Relaxed surfaces of NOBF4 (P212121)

Miller indices refer to the conventional cell with roughly a = 8.7 Å, b = 5.4 Å, c = 6.9 Å. A slab's termination, or an adsorbate's site, needn't be the most stable one. Unless it was free, the lattice is the bulk crystal's, which may come from another functional.

A (001) slab (8 B, 32 F, 8 N and 8 O atoms), relaxed in r2SCAN+D3(BJ):
56
Lattice="5.3464 0 0 0 8.7297 0 0 0 26.5589" pbc="T T F"
F 1.989 7.567 6.586
N 4.756 6.103 7.241
F 1.724 1.006 7.305
F 0.141 3.838 7.438
B 1.618 8.38 7.638
O 3.78 6.074 7.683
F 2.397 3.811 7.922
F 0.271 8.101 8.009
B 1.113 4.056 8.427
O 4.21 1.726 8.503
F 1.017 5.433 8.789
F 2.451 8.144 8.751
N 3.221 1.825 8.904
F 0.873 3.259 9.53
F 3.572 5.525 10.1
N 0.647 6.984 10.648
F 5.19 0.59 10.877
F 3.707 3.357 10.854
O 1.617 7.051 11.092
B 3.775 4.719 11.206
F 2.943 0.638 11.347
F 5.036 5.003 11.771
B 4.22 0.352 11.869
O 1.05 2.684 12.059
F 2.777 4.959 12.169
F 4.296 7.713 12.21
N 2.038 2.593 12.458
F 4.459 1.14 12.98
F 1.786 7.59 13.579
N 4.711 6.137 14.101
F 1.623 1.016 14.349
F 0.104 3.771 14.39
O 3.723 6.046 14.5
B 1.547 8.378 14.69
F 2.363 3.727 14.788
F 0.27 8.091 15.212
B 1.102 4.011 15.353
O 4.29 1.679 15.467
F 1.034 5.372 15.705
F 2.516 8.139 15.682
N 3.32 1.746 15.911
F 0.899 3.205 16.459
F 3.546 5.471 17.029
N 0.548 6.904 17.655
F 5.124 0.586 17.808
F 3.691 3.296 17.77
B 3.787 4.673 18.132
O 1.537 7.003 18.056
F 2.944 0.629 18.55
F 5.07 4.919 18.637
B 4.291 0.35 18.921
O 1.106 2.656 18.876
F 2.815 4.892 19.12
N 2.083 2.626 19.318
F 4.397 7.724 19.254
F 4.662 1.163 19.973

A (010) slab (8 B, 32 F, 8 N and 8 O atoms), relaxed in r2SCAN+D3(BJ):
56
Lattice="6.8778 0 0 0 8.7297 0 0 0 23.7311" pbc="T T F"
F 3.864 3.664 6.603
F 2.947 8.154 6.927
N 1.227 6.833 7.307
F 1.776 3.425 7.543
O 6.142 2.783 7.553
B 3.024 4.016 7.63
F 2.887 5.421 7.693
F 4.954 7.548 7.893
F 4.229 0.985 8
B 3.852 8.363 7.998
O 0.84 7.076 8.279
N 5.847 2.733 8.581
F 3.643 3.614 8.876
F 3.143 8.111 9.2
F 6.417 4.96 9.258
F 0.269 0.691 9.45
N 2.542 1.703 9.793
F 1.554 5.461 10.234
O 4.102 5.958 10.202
F 0.696 3.333 10.345
B 0.406 4.699 10.348
F 6.158 7.728 10.649
B 6.496 0.358 10.664
F 5.377 1.152 10.823
O 2.859 1.665 10.814
N 4.407 6.039 11.223
F 6.607 5.039 11.541
F 0.522 0.57 11.728
F 3.961 3.795 12.003
F 3.168 8.056 12.19
N 0.968 7.055 12.508
O 6.297 2.7 12.917
F 1.938 3.213 12.908
B 3.058 4.007 13.067
F 2.719 5.366 13.082
F 4.135 1.031 13.386
B 3.845 8.395 13.383
O 0.663 7.136 13.53
F 4.993 7.634 13.497
N 5.981 2.662 13.938
F 3.708 3.674 14.281
F 6.582 4.984 14.531
F 2.978 8.134 14.473
F 0.204 0.751 14.855
N 2.408 1.632 15.15
O 4.279 6.019 15.452
F 0.79 3.379 15.731
B 0.413 4.732 15.733
F 1.516 5.546 15.838
F 6.326 7.673 16.039
B 6.463 0.349 16.102
F 5.215 0.94 16.188
O 2.703 1.582 16.178
N 4.666 6.262 16.424
F 6.386 4.941 16.804
F 0.425 0.7 17.128

A (210) slab (16 B, 64 F, 16 N and 16 O atoms), relaxed in r2SCAN+D3(BJ):
112
Lattice="6.8778 0 0 0 13.8037 0 0 0 26.9313" pbc="T T F"
F 5.934 8.328 6.773
F 0.841 1.404 6.878
F 6.462 3.286 7.282
F 0.258 10.168 7.445
N 0.711 6.306 7.647
B 0.457 2.331 7.804
B 6.347 9.07 7.842
F 2.23 12.561 7.82
O 6.529 12.917 7.842
F 4.003 0.239 7.881
F 2.836 7.087 8.149
F 4.735 5.802 8.229
N 3.101 10.18 8.226
O 0.452 5.515 8.321
F 1.553 2.968 8.392
O 4.138 3.022 8.422
N 6.282 12.113 8.508
F 5.252 9.567 8.589
B 3.143 13.225 8.63
F 0.244 8.259 8.722
F 6.611 1.633 8.867
B 3.716 6.343 8.979
O 2.616 9.634 9.006
N 4.366 2.251 9.129
F 3.955 12.21 9.249
F 2.517 0.176 9.609
F 2.953 5.31 9.583
F 4.204 7.181 9.984
F 0.978 11.127 10.159
F 5.898 4.007 10.303
F 6.51 12.888 10.66
N 0.884 2.073 10.908
F 0.222 5.878 10.87
O 6.178 8.684 11.179
B 0.496 11.904 11.212
F 3.798 9.937 11.317
F 3.131 2.755 11.372
B 6.346 4.775 11.368
O 0.663 1.26 11.568
F 1.852 8.739 11.556
N 2.504 6.063 11.742
F 4.963 1.446 11.754
N 5.95 7.869 11.834
F 1.525 12.508 11.903
O 4.068 12.697 11.87
F 5.298 5.256 12.129
F 6.61 11.101 12.092
F 0.332 3.99 12.169
B 2.968 9.215 12.213
B 3.872 2.046 12.355
O 2.748 5.221 12.355
N 4.354 11.923 12.549
F 3.72 8.124 12.719
F 3.023 1.056 12.911
F 2.621 10.068 13.26
F 4.256 2.916 13.369
F 0.817 6.745 13.563
F 6.06 13.396 13.672
F 6.461 8.604 14.021
F 0.281 1.537 14.212
N 0.915 11.542 14.382
O 6.187 4.439 14.576
B 0.433 7.615 14.576
B 6.407 0.445 14.719
F 1.859 4.404 14.802
F 3.771 5.67 14.762
F 3.171 12.363 14.839
F 4.964 10.957 15.029
N 2.511 1.791 15.097
O 0.629 10.767 15.062
N 5.943 3.598 15.189
F 1.524 8.214 15.178
F 5.291 0.921 15.375
O 4.102 8.4 15.363
B 2.907 4.886 15.563
F 6.57 6.906 15.559
F 0.36 13.527 15.614
B 3.935 11.56 15.719
O 2.739 0.977 15.753
N 4.323 7.587 16.024
F 3.661 3.783 16.062
F 3.071 10.576 16.271
F 2.459 5.654 16.628
F 4.417 12.337 16.773
F 0.765 2.479 16.947
F 6.392 4.351 17.348
F 5.956 9.484 17.323
F 0.516 11.254 17.682
N 0.927 7.409 17.803
O 6.055 0.027 17.925
B 0.277 3.317 17.952
F 3.172 8.027 18.064
F 3.683 1.402 18.21
F 1.813 0.094 18.342
B 6.582 10.239 18.301
N 2.843 11.351 18.424
O 0.699 6.639 18.51
F 4.992 6.692 18.539
O 3.891 4.146 18.61
F 1.296 3.859 18.702
N 6.54 13.284 18.705
F 6.275 2.573 18.783
B 2.909 0.59 19.089
B 3.896 7.329 19.127
F 0.564 9.422 19.05
O 3.091 10.547 19.09
F 5.669 10.903 19.111
N 4.15 3.354 19.284
F 3.697 13.297 19.487
F 3.023 6.375 19.65
F 4.28 8.256 20.054
F 2.495 1.332 20.158

A (012) slab (16 B, 64 F, 16 N and 16 O atoms), relaxed in r2SCAN+D3(BJ) with the first 48 atoms held:
112
Lattice="8.7297 0 0 0 12.7137 0 0 0 26.9445" pbc="T T F"
O 6.02 7.672 10.925
F 8.071 9.792 11.265
F 5.399 10.65 11.34
O 2.71 4.22 11.351
N 2.616 5.258 11.59
B 4.021 10.526 11.594
F 5.452 0.776 11.678
F 0.622 2.684 11.701
N 6.113 8.32 11.77
F 3.743 9.16 11.778
F 8.108 11.85 12.274
N 1.748 12.69 12.282
F 4.987 5.613 12.351
F 1.087 7.52 12.374
N 6.981 3.039 12.462
B 8.386 10.484 12.459
O 7.075 4.077 12.702
F 1.034 10.36 12.712
F 3.706 11.218 12.787
O 1.655 0.625 13.127
F 0.659 5.408 13.139
F 7.695 6.96 13.056
B 0.344 6.781 13.273
F 3.278 2.821 13.441
F 7.643 9.972 13.504
B 4.709 6.012 13.671
F 5.023 7.385 13.805
O 6.02 12.168 13.817
F 3.33 5.833 13.889
F 8.071 1.575 14.157
F 5.399 2.433 14.233
O 2.71 8.716 14.243
B 4.021 2.309 14.486
N 2.616 9.754 14.483
F 5.452 5.273 14.57
F 0.622 7.18 14.593
N 6.113 0.103 14.663
F 3.743 0.943 14.67
F 8.108 3.633 15.167
N 1.748 4.472 15.174
F 4.987 10.109 15.243
F 1.087 12.017 15.267
B 8.386 2.267 15.351
N 6.981 7.535 15.354
F 1.034 2.143 15.604
O 7.075 8.573 15.594
F 3.706 3.001 15.679
O 1.655 5.121 16.019
F 1.141 11.785 6.891
F 0.586 9.581 7.215
F 7.713 11.229 7.429
B 0.345 10.894 7.584
F 3.154 6.79 7.855
O 6.035 3.538 7.992
F 5.304 6.195 8.38
F 7.986 5.217 8.465
O 2.705 12.528 8.651
F 3.624 4.732 8.809
B 3.943 6.088 8.754
N 1.403 8.054 8.843
N 2.57 0.855 8.869
N 6.144 4.174 8.856
F 0.632 11.017 8.986
F 5.047 1.17 9.445
F 8.008 7.331 9.385
F 1.122 3.098 9.504
B 8.344 5.978 9.6
N 7.135 11.257 9.601
O 1.758 8.62 9.685
F 1.002 5.911 9.785
O 7.133 12.284 9.915
F 3.779 6.658 10.037
F 7.728 2.47 10.105
F 0.716 0.955 10.189
B 0.369 2.346 10.36
F 3.295 11.04 10.533
F 7.667 5.493 10.704
B 4.754 1.549 10.772
F 5.048 2.906 10.943
F 3.355 1.349 10.953
F 0.683 9.887 16.002
F 7.72 11.444 15.992
F 3.302 7.3 16.241
B 0.389 11.244 16.172
F 7.66 1.753 16.412
B 4.734 10.447 16.584
F 3.363 10.323 16.84
F 5.081 11.838 16.756
F 8.143 6.135 16.907
O 2.769 0.509 17.029
F 5.367 6.882 17.16
N 2.771 1.536 17.344
O 6.123 4.173 17.26
B 3.979 6.815 17.345
F 5.487 9.695 17.44
F 0.682 11.622 17.499
F 3.643 5.462 17.559
F 4.996 1.776 17.958
N 5.767 4.739 18.102
F 7.989 8.061 18.136
N 1.779 8.619 18.089
N 6.934 11.938 18.075
B 8.308 6.705 18.19
O 7.07 0.265 18.293
F 3.621 7.575 18.479
F 0.939 6.598 18.564
O 1.67 9.255 18.952
F 7.518 6.003 19.089
B 4.709 1.899 19.361
F 3.348 1.564 19.516
F 4.951 3.212 19.729
F 5.506 1.008 20.054

A (011) slab (12 B, 48 F, 12 N and 12 O atoms), relaxed in r2SCAN+D3(BJ):
84
Lattice="8.7114 0 0 0 8.7297 0 0 0 25.7579" pbc="T T F"
N 7.295 7.006 6.92
O 2.51 6.125 7.11
F 7.966 3.25 7.322
F 4.987 5.104 7.414
F 0.351 8.167 7.609
O 6.528 7.138 7.656
F 1.443 3.726 7.853
F 8.596 5.377 7.915
F 3.317 1.135 7.991
F 5.565 0.653 8.12
B 0.076 3.963 8.125
N 2.163 5.84 8.088
F 4.03 7.723 8.382
B 4.265 0.368 8.6
B 5.07 4.699 8.743
F 5.239 3.331 8.845
B 0.403 8.423 9.01
F 0.623 1.045 9.233
F 3.831 5.047 9.392
F 6.094 5.385 9.395
F 8.565 3.707 9.496
N 6.928 1.871 9.571
F 1.417 7.648 9.566
F 7.874 8.066 9.557
F 4.257 0.58 10.005
O 2.699 2.702 10.074
O 6.63 1.708 10.587
N 1.814 2.644 10.67
N 4.185 7.056 10.824
O 8.02 5.964 10.963
O 3.284 7.113 11.398
F 1.697 4.927 11.586
F 4.664 3.288 11.661
F 6.121 8.065 11.928
N 7.651 6.071 11.962
F 2.155 0.712 12.215
F 8.627 1.169 12.224
F 6.848 3.754 12.191
F 5.294 5.406 12.292
B 5.494 4.029 12.478
F 0.651 7.743 12.53
B 0.894 0.37 12.774
B 1.763 4.735 12.983
F 2.006 3.378 13.228
B 5.874 8.393 13.28
F 6.074 1.041 13.466
F 0.502 5.077 13.542
F 2.742 5.534 13.534
F 4.521 8.119 13.567
N 3.717 1.706 13.796
F 5.248 3.701 13.83
F 6.705 7.653 14.097
F 0.96 0.562 14.172
O 8.085 2.749 14.359
O 3.349 1.599 14.795
N 7.183 2.691 14.934
N 0.844 7.009 15.088
O 4.738 6.072 15.171
O 8.67 7.067 15.684
F 7.111 4.945 15.753
F 1.24 3.283 16.192
F 3.495 3.701 16.201
N 4.441 6.236 16.187
F 2.804 8.072 16.262
F 7.538 0.682 16.366
F 5.275 1.02 16.363
F 2.034 5.41 16.525
B 2.254 4.058 16.748
F 6.129 7.695 16.913
B 6.298 0.334 17.015
B 7.103 4.733 17.158
F 7.338 3.358 17.376
F 5.804 5.017 17.638
B 2.581 8.328 17.633
N 0.494 1.475 17.67
F 2.773 1.012 17.843
F 8.052 5.5 17.767
F 1.214 8.091 17.905
O 4.84 2.773 18.102
F 2.306 3.803 18.149
F 6.382 0.74 18.344
F 3.403 7.615 18.436
O 0.147 1.761 18.648
N 4.074 2.641 18.838

A (211) slab (16 B, 64 F, 16 N and 16 O atoms), relaxed in r2SCAN+D3(BJ) with the first 47 atoms held:
112
Lattice="8.7114 0 0 -2.149 12.144 0 0 0 25.2931" pbc="T T F"
F 3.94 2.007 10.388
F -0.15 7.793 10.684
B 3.372 8.711 10.727
F -0.453 10.043 10.74
O 1.228 5.356 10.794
O 5.842 11.245 10.983
O 5.959 6.449 11.18
F 7.779 1.687 11.312
B 0.418 2.081 11.304
F 5.431 3.527 11.251
F 1.247 0.98 11.374
B 4.181 2.896 11.451
F 3.185 3.849 11.534
N 5.059 5.985 11.526
F 3.116 7.542 11.483
B -0.391 8.885 11.537
F 3.171 9.839 11.544
N 2.012 11.998 11.587
N 5.511 10.608 11.775
O 1.112 11.668 12.062
F 7.07 8.706 12.174
F 0.619 2.935 12.404
F 0.604 9 12.487
F 4.243 2.138 12.634
F -0.739 5.81 12.659
F 3.955 12.007 13.145
N 6.99 3.192 13.165
F 1.441 5.771 13.367
F -1.49 11.216 13.422
F 5.28 4.858 13.718
O 6.658 2.421 13.828
B 0.09 5.776 13.762
F 4.977 7.108 13.774
O 2.561 8.311 14.017
O 2.678 3.515 14.215
F 2.15 0.593 14.285
F 2.349 10.896 14.346
B 3.699 11.291 14.338
F 4.529 10.19 14.408
F -0.165 4.608 14.517
B -1.249 12.106 14.485
F -0.096 0.915 14.568
N 1.778 3.051 14.56
B 5.039 5.951 14.571
F -0.111 6.905 14.578
N -1.27 9.063 14.621
O 6.542 8.734 15.097
F 5.976 11.718 6.421
F 7.278 5.028 7.234
F 3.701 6.013 7.203
N 4.647 9.277 7.261
F -0.595 11.622 7.267
F 2.924 10.658 7.518
B -1.971 11.659 7.544
F 5.032 0.797 7.76
O 4.442 8.418 7.869
O 2.626 1.986 7.966
F 4.518 4.062 8.115
F -0.043 6.629 8.136
B 3.635 5.12 8.249
O 0.483 9.338 8.181
B 7.451 5.916 8.282
F 6.433 10.439 8.263
F -0.055 0.614 8.396
F 2.314 4.606 8.377
F 6.419 6.837 8.377
B 2.876 11.737 8.439
N 7.447 3.002 8.539
N -0.397 8.909 8.621
N 2.286 1.35 8.759
O 6.524 2.623 8.927
F 1.644 11.624 9.159
F 3.929 11.644 9.332
F 7.527 5.153 9.485
F 3.901 5.818 9.472
F 2.544 8.744 9.617
N 1.591 6.033 10.048
F 0.668 2.794 10.108
F 4.725 8.712 10.334
N 2.209 7.728 14.842
F 3.789 5.776 15.215
F 6.043 0.014 15.438
F 6.034 6.056 15.521
F 4.611 2.852 15.747
F -1.188 11.358 15.673
F 0.612 9.02 16.121
N 3.69 0.211 16.254
F 6.804 2.94 16.404
F 3.953 8.325 16.428
F 1.735 4.054 16.695
B 5.452 2.877 16.845
O -0.566 5.349 16.925
O 1.243 11.588 16.936
F 1.979 1.801 17.041
O 8.056 0.488 17.248
F -1.003 7.83 17.253
F 5.343 9.947 17.306
B 0.274 8.389 17.387
B 4.167 9.179 17.545
N 4.98 12.131 17.452
F 5.293 1.692 17.592
F 5.216 4 17.646
N 7.694 4.691 17.639
N 4.106 6.242 17.594
F 1.197 7.352 17.596
B 1.702 3.024 17.677
F 3.105 10.04 17.702
O 3.175 5.912 18.009
F 0.376 2.971 18.178
F 0.311 9.336 18.368
F 2.589 3.304 18.675
F 4.358 8.353 18.651

A (102) slab (16 B, 64 F, 16 N and 16 O atoms), relaxed in r2SCAN+D3(BJ):
112
Lattice="5.3464 0 0 0 18.7652 0 0 0 25.9691" pbc="T T F"
F 2.96 14.416 6.395
F 1.516 16.202 6.525
F 3.165 5.781 7.145
F 1.466 11.33 7.149
B 2.216 15.235 7.144
F 1.478 9.029 7.202
F 5.322 1.698 7.393
F 3.031 1.763 7.567
O 1.296 4.249 7.574
N 4.222 7.218 7.816
N 0.679 18.381 7.754
B 1.361 10.173 7.945
F 3.451 16.221 7.889
N 2.291 4.331 8
O 4.007 12.296 8.079
F 1.621 14.668 8.218
B 4.217 1.727 8.286
O 1.621 18.489 8.256
O 3.626 7.808 8.502
N 3.028 12.334 8.522
F 0.154 10.2 8.659
F 2.438 10.248 8.895
F 4.285 0.5 9.022
F 4.325 2.796 9.141
B 3.938 16.038 9.273
F 5.16 16.672 9.359
F 0.049 5.755 9.459
F 4.042 14.686 9.509
F 2.291 5.931 9.91
F 0.95 7.788 9.933
F 2.995 16.622 10.104
B 1.002 6.423 10.243
F 1.713 0.982 10.385
F 1.528 3.27 10.387
F 5.282 12.33 10.644
F 3.011 12.46 10.939
O 1.096 14.645 11.007
N 0.529 9.755 11.074
B 1.467 2.109 11.158
O 4.171 4.307 11.248
F 3.45 8.292 11.302
O 1.508 10.058 11.382
N 2.079 14.665 11.431
N 4.594 18.642 11.402
N 3.182 4.541 11.585
F 0.762 6.204 11.588
B 4.264 12.368 11.601
F 0.186 1.997 11.754
O 3.623 18.704 11.847
F 2.432 2.209 12.178
F 4.297 11.151 12.319
F 4.418 13.443 12.451
B 3.627 8.017 12.636
F 5.291 16.454 12.554
F 3.585 6.628 12.875
F 2.209 16.55 12.895
F 4.882 8.517 13.074
F 0.912 18.439 13.094
B 0.954 17.05 13.333
F 2.617 8.613 13.416
F 1.745 11.624 13.519
F 1.624 13.916 13.65
F 5.105 4.094 13.791
O 0.95 6.363 14.122
F 2.859 4.305 14.215
F 3.435 0.098 14.381
N 0.509 1.761 14.384
B 1.591 12.699 14.369
N 4.752 10.402 14.538
N 1.921 6.425 14.567
O 4.181 15.01 14.587
O 1.497 1.995 14.721
F 0.777 16.776 14.667
B 4.14 4.193 14.811
N 3.202 15.313 14.895
O 3.769 10.423 14.962
F 0.338 12.608 15.03
F 2.608 12.737 15.326
F 4.201 3.032 15.582
F 4.386 5.32 15.584
B 3.675 18.644 15.726
F 0.322 8.445 15.865
F 3.623 17.28 16.036
F 4.964 0.371 16.059
F 2.722 0.547 16.51
F 1.369 10.382 16.461
F 2.486 8.395 16.61
B 1.265 9.029 16.696
F 1.651 3.506 16.828
F 1.612 5.802 16.947
F 5.111 14.819 17.074
F 2.828 14.868 17.31
N 0.355 12.734 17.447
O 0.953 17.26 17.467
B 1.544 4.575 17.683
O 4.294 6.578 17.713
F 4.294 10.399 17.751
O 1.334 12.772 17.891
N 4.964 1.971 17.969
B 4.034 14.894 18.024
F 0.778 8.846 18.08
N 3.352 6.686 18.215
N 1.549 17.849 18.154
O 3.969 2.053 18.395
F 0.357 4.539 18.402
F 2.649 4.604 18.576
F 0.492 0.521 18.824
B 4.89 9.832 18.825
F 4.139 13.737 18.82
F 4.151 16.038 18.767
F 4.19 8.865 19.444
F 0.286 10.651 19.574
